Relaxed crystal structures

Cu4Ag (P4/nmm), relaxed in r2SCAN:
{"group": "P4/nmm", "origin": 2, "cell": {"a": 2.717, "c": 17.124}, "sites": [["Cu", "2c", 0.25, 0.25, 0.0459], ["Cu", "2c", 0.25, 0.25, 0.2298], ["Cu", "2c", 0.25, 0.25, 0.6782], ["Cu", "2c", 0.25, 0.25, 0.8621], ["Ag", "2c", 0.25, 0.25, 0.4344]]}

La2Cu2Ag (Cmmm), relaxed in r2SCAN:
{"group": "Cmmm", "cell": {"a": 4.188, "b": 14.378, "c": 3.862}, "sites": [["La", "4i", 0, 0.1267, 0], ["Cu", "4j", 0, 0.2967, 0.5], ["Ag", "2c", 0.5, 0, 0.5]]}

La2Cu2Ag (P4/mbm), relaxed in r2SCAN:
{"group": "P4/mbm", "cell": {"a": 7.71, "c": 3.926}, "sites": [["La", "4h", 0.1801, 0.6801, 0.5], ["Cu", "4g", 0.3851, 0.8851, 0], ["Ag", "2a", 0, 0, 0]]}

Ca2Cu2Ag (Cmmm), relaxed in r2SCAN:
{"group": "Cmmm", "cell": {"a": 4.062, "b": 13.675, "c": 3.877}, "sites": [["Ca", "4i", 0, 0.129, 0], ["Cu", "4j", 0, 0.3001, 0.5], ["Ag", "2c", 0.5, 0, 0.5]]}

La2Cu2Ag (Cmmm), relaxed in LDA:
{"group": "Cmmm", "cell": {"a": 4.136, "b": 13.745, "c": 3.755}, "sites": [["La", "4i", 0, 0.1261, 0], ["Cu", "4j", 0, 0.2988, 0.5], ["Ag", "2c", 0.5, 0, 0.5]]}

LaCu4Ag (Cmmm), relaxed in r2SCAN:
{"group": "Cmmm", "cell": {"a": 5.07, "b": 9.455, "c": 4.162}, "sites": [["La", "2a", 0, 0, 0], ["Cu", "4f", 0.25, 0.25, 0.5], ["Cu", "4i", 0, 0.3125, 0], ["Ag", "2c", 0.5, 0, 0.5]]}
